Relaxed structures from a DFT study of these cases:
- Ru (P63/mmc)
- pseudomorphic Ru on Cu(111)

They can include metastable forms and reference structures, such as a clean host or a free molecule. Learned potentials proposed many of the starting structures, and made any amorphous part.

Whole layers (Cu8Ru, net moment 0.7 μB), relaxed in r2SCAN+rVV10 with the first 2 atoms held:
9
Lattice="2.5177 0 0 1.2589 2.1804 0 0 0 36.4" pbc="T T F"
Cu 1.259 0.727 2
Cu 2.518 1.454 4.056
Cu 0 0 6.107
Cu 1.259 0.727 8.165
Cu 2.518 1.454 10.222
Cu 0 0 12.281
Cu 1.259 0.727 14.337
Cu 2.518 1.454 16.402
Ru 0 0 18.582

Whole layers (Cu8Ru, net moment 0.7 μB), relaxed in r2SCAN+rVV10 with the first 2 atoms held:
9
Lattice="2.5177 0 0 1.2589 2.1804 0 0 0 36.4" pbc="T T F"
Cu 1.259 0.727 2
Cu 2.518 1.454 4.056
Cu 2.517 0.001 6.107
Cu 1.257 0.728 8.165
Cu 2.515 1.455 10.222
Cu 2.514 0.002 12.281
Cu 1.254 0.73 14.338
Cu 2.512 1.457 16.404
Ru 1.251 0.732 18.588

Whole layers (Cu8Ru), relaxed in PBEsol with the first 2 atoms held:
9
Lattice="2.52 0 0 1.26 2.1824 0 0 0 36.4328" pbc="T T F"
Cu 1.26 0.728 2.002
Cu 2.52 1.455 4.059
Cu 0 0 6.112
Cu 1.26 0.728 8.173
Cu 2.52 1.455 10.232
Cu 0 0 12.295
Cu 1.26 0.727 14.352
Cu 2.52 1.455 16.421
Ru 2.52 0 18.586

Whole layers (Cu8Ru), relaxed in rev-vdW-DF2 with the first 2 atoms held:
9
Lattice="2.5511 0 0 1.2755 2.2093 0 0 0 36.8827" pbc="T T F"
Cu 1.276 0.736 2.027
Cu 2.551 1.473 4.109
Cu 0 0 6.187
Cu 1.276 0.736 8.272
Cu 2.551 1.473 10.355
Cu 0 0 12.443
Cu 1.276 0.736 14.526
Cu 2.551 1.473 16.617
Ru 0 0 18.799

Whole layers (Cu8Ru), relaxed in RPBE with the first 2 atoms held:
9
Lattice="2.5973 0 0 1.2986 2.2493 0 0 0 37.5502" pbc="T T F"
Cu 1.299 0.75 2.063
Cu 2.597 1.5 4.184
Cu 0 0 6.298
Cu 1.299 0.75 8.421
Cu 2.597 1.5 10.542
Cu 0 0 12.668
Cu 1.299 0.75 14.789
Cu 2.597 1.5 16.92
Ru 0 0 19.117

Whole layers (Cu8Ru2, net moment 0.2 μB), relaxed in r2SCAN+rVV10 with the first 2 atoms held:
10
Lattice="2.5177 0 0 1.2589 2.1804 0 0 0 36.4" pbc="T T F"
Cu 1.259 0.727 2
Cu 2.518 1.454 4.056
Cu 0 0 6.107
Cu 1.259 0.727 8.166
Cu 2.517 1.454 10.223
Cu 2.517 0 12.281
Cu 1.258 0.727 14.339
Cu 2.516 1.454 16.397
Ru 2.516 0 18.62
Ru 1.257 0.727 20.768

Whole layers (Cu8Ru2), relaxed in r2SCAN+rVV10 with the first 2 atoms held:
10
Lattice="2.5177 0 0 1.2589 2.1804 0 0 0 36.4" pbc="T T F"
Cu 1.259 0.727 2
Cu 2.518 1.454 4.056
Cu 0.001 0 6.107
Cu 1.26 0.727 8.166
Cu 2.52 1.454 10.222
Cu 0.003 0.001 12.282
Cu 1.262 0.728 14.341
Cu 2.522 1.455 16.398
Ru 0.006 0.002 18.612
Ru 2.523 1.456 20.763

Whole layers (Cu8Ru2), relaxed in PBEsol with the first 2 atoms held:
10
Lattice="2.52 0 0 1.26 2.1824 0 0 0 36.4328" pbc="T T F"
Cu 1.26 0.728 2.002
Cu 2.52 1.455 4.059
Cu 3.779 2.182 6.111
Cu 1.257 0.726 8.17
Cu 2.516 1.453 10.226
Cu 3.775 2.18 12.287
Cu 1.253 0.725 14.347
Cu 2.512 1.452 16.404
Ru 3.772 2.179 18.612
Ru 2.514 1.452 20.75

Whole layers (Cu8Ru2), relaxed in rev-vdW-DF2 with the first 2 atoms held:
10
Lattice="2.5511 0 0 1.2755 2.2093 0 0 0 36.8827" pbc="T T F"
Cu 1.276 0.736 2.026
Cu 2.551 1.473 4.109
Cu 3.825 2.209 6.187
Cu 1.273 0.736 8.272
Cu 2.547 1.472 10.355
Cu 3.821 2.208 12.443
Cu 1.269 0.735 14.529
Cu 2.544 1.471 16.611
Ru 3.82 2.207 18.838
Ru 2.545 1.471 20.977

Whole layers (Cu8Ru2), relaxed in RPBE with the first 2 atoms held:
10
Lattice="2.5973 0 0 1.2986 2.2493 0 0 0 37.5502" pbc="T T F"
Cu 1.299 0.75 2.063
Cu 2.597 1.5 4.184
Cu 0.001 0 6.297
Cu 1.299 0.75 8.418
Cu 2.599 1.5 10.537
Cu 0.002 0 12.661
Cu 1.301 0.75 14.784
Cu 2.6 1.5 16.904
Ru 0.003 0 19.156
Ru 2.6 1.5 21.281

Whole layers (Cu8Ru3), relaxed in r2SCAN+rVV10 with the first 2 atoms held:
11
Lattice="2.5177 0 0 1.2589 2.1804 0 0 0 36.4" pbc="T T F"
Cu 1.259 0.727 2
Cu 2.518 1.454 4.056
Cu 2.516 0.002 6.107
Cu 1.255 0.732 8.165
Cu 2.512 1.46 10.221
Cu 2.51 0.009 12.28
Cu 1.249 0.737 14.337
Cu 2.507 1.465 16.395
Ru 2.507 0.011 18.627
Ru 2.507 1.465 20.776
Ru 2.507 0.011 22.924

Whole layers (Cu8Ru3), relaxed in r2SCAN+rVV10 with the first 2 atoms held:
11
Lattice="2.5177 0 0 1.2589 2.1804 0 0 0 36.4" pbc="T T F"
Cu 1.259 0.727 2
Cu 2.518 1.454 4.056
Cu 1.26 2.18 6.107
Cu 1.26 0.726 8.166
Cu 2.52 1.452 10.222
Cu 1.262 2.178 12.28
Cu 1.262 0.723 14.338
Cu 2.521 1.449 16.391
Ru 1.262 2.174 18.629
Ru 2.521 1.447 20.804
Ru 1.262 0.72 22.994

Whole layers (Cu8Ru3), relaxed in PBEsol with the first 2 atoms held:
11
Lattice="2.52 0 0 1.26 2.1824 0 0 0 36.4328" pbc="T T F"
Cu 1.26 0.728 2.002
Cu 2.52 1.455 4.059
Cu 1.266 2.176 6.112
Cu 1.272 0.715 8.172
Cu 2.537 1.437 10.229
Cu 1.282 2.159 12.29
Cu 1.287 0.699 14.349
Cu 2.552 1.421 16.411
Ru 1.296 2.145 18.637
Ru 2.556 1.417 20.779
Ru 1.297 2.144 22.918

Whole layers (Cu8Ru3), relaxed in rev-vdW-DF2 with the first 2 atoms held:
11
Lattice="2.5511 0 0 1.2755 2.2093 0 0 0 36.8827" pbc="T T F"
Cu 1.276 0.736 2.026
Cu 2.551 1.473 4.109
Cu 1.28 2.205 6.187
Cu 1.284 0.728 8.273
Cu 2.564 1.46 10.355
Cu 1.292 2.193 12.442
Cu 1.294 0.718 14.527
Cu 2.572 1.452 16.613
Ru 1.298 2.188 18.858
Ru 2.574 1.451 21.006
Ru 1.298 2.187 23.152

Whole layers (Cu8Ru3), relaxed in RPBE with the first 2 atoms held:
11
Lattice="2.5973 0 0 1.2986 2.2493 0 0 0 37.5502" pbc="T T F"
Cu 1.299 0.75 2.063
Cu 2.597 1.5 4.184
Cu 2.593 0.005 6.298
Cu 1.29 0.759 8.42
Cu 2.585 1.513 10.54
Cu 2.581 0.018 12.664
Cu 1.279 0.771 14.786
Cu 2.575 1.525 16.911
Ru 2.573 0.027 19.181
Ru 2.573 1.527 21.332
Ru 2.573 0.028 23.476

Whole layers (Cu8Ru, net moment 0.6 μB), relaxed in r2SCAN+rVV10 with the first 2 atoms held:
9
Lattice="2.5177 0 0 1.2589 2.1804 0 0 0 36.4" pbc="T T F"
Cu 1.259 0.727 2
Cu 2.518 1.454 4.056
Cu 0 0 6.106
Cu 1.259 0.727 8.163
Cu 2.518 1.454 10.219
Cu 2.518 0 12.278
Cu 1.259 0.727 14.327
Ru 2.518 1.454 16.534
Cu 2.518 0 18.723

Whole layers (Cu8Ru, net moment 0.6 μB), relaxed in r2SCAN+rVV10 with the first 2 atoms held:
9
Lattice="2.5177 0 0 1.2589 2.1804 0 0 0 36.4" pbc="T T F"
Cu 1.259 0.727 2
Cu 2.518 1.454 4.056
Cu 0 0 6.105
Cu 1.259 0.727 8.162
Cu 2.518 1.454 10.218
Cu 0 0 12.276
Cu 1.259 0.727 14.329
Ru 2.518 1.454 16.532
Cu 1.259 0.727 18.722

Whole layers (Cu8Ru), relaxed in PBEsol with the first 2 atoms held:
9
Lattice="2.52 0 0 1.26 2.1824 0 0 0 36.4328" pbc="T T F"
Cu 1.26 0.728 2.002
Cu 2.52 1.455 4.059
Cu 0 0 6.111
Cu 1.26 0.728 8.171
Cu 2.52 1.455 10.23
Cu 0 0 12.291
Cu 1.26 0.728 14.344
Ru 2.52 1.455 16.542
Cu 0 0 18.719

Whole layers (Cu8Ru), relaxed in rev-vdW-DF2 with the first 2 atoms held:
9
Lattice="2.5511 0 0 1.2755 2.2093 0 0 0 36.8827" pbc="T T F"
Cu 1.276 0.736 2.027
Cu 2.551 1.473 4.109
Cu 0 0 6.188
Cu 1.276 0.736 8.274
Cu 2.551 1.473 10.359
Cu 0 0 12.447
Cu 1.276 0.736 14.524
Ru 2.551 1.473 16.739
Cu 0 0 18.939

Whole layers (Cu8Ru), relaxed in RPBE with the first 2 atoms held:
9
Lattice="2.5973 0 0 1.2986 2.2493 0 0 0 37.5502" pbc="T T F"
Cu 1.299 0.75 2.063
Cu 2.597 1.5 4.184
Cu 0 0 6.298
Cu 1.299 0.75 8.42
Cu 2.597 1.5 10.543
Cu 0 0 12.669
Cu 1.299 0.75 14.783
Ru 2.597 1.5 17.018
Cu 0 0 19.233
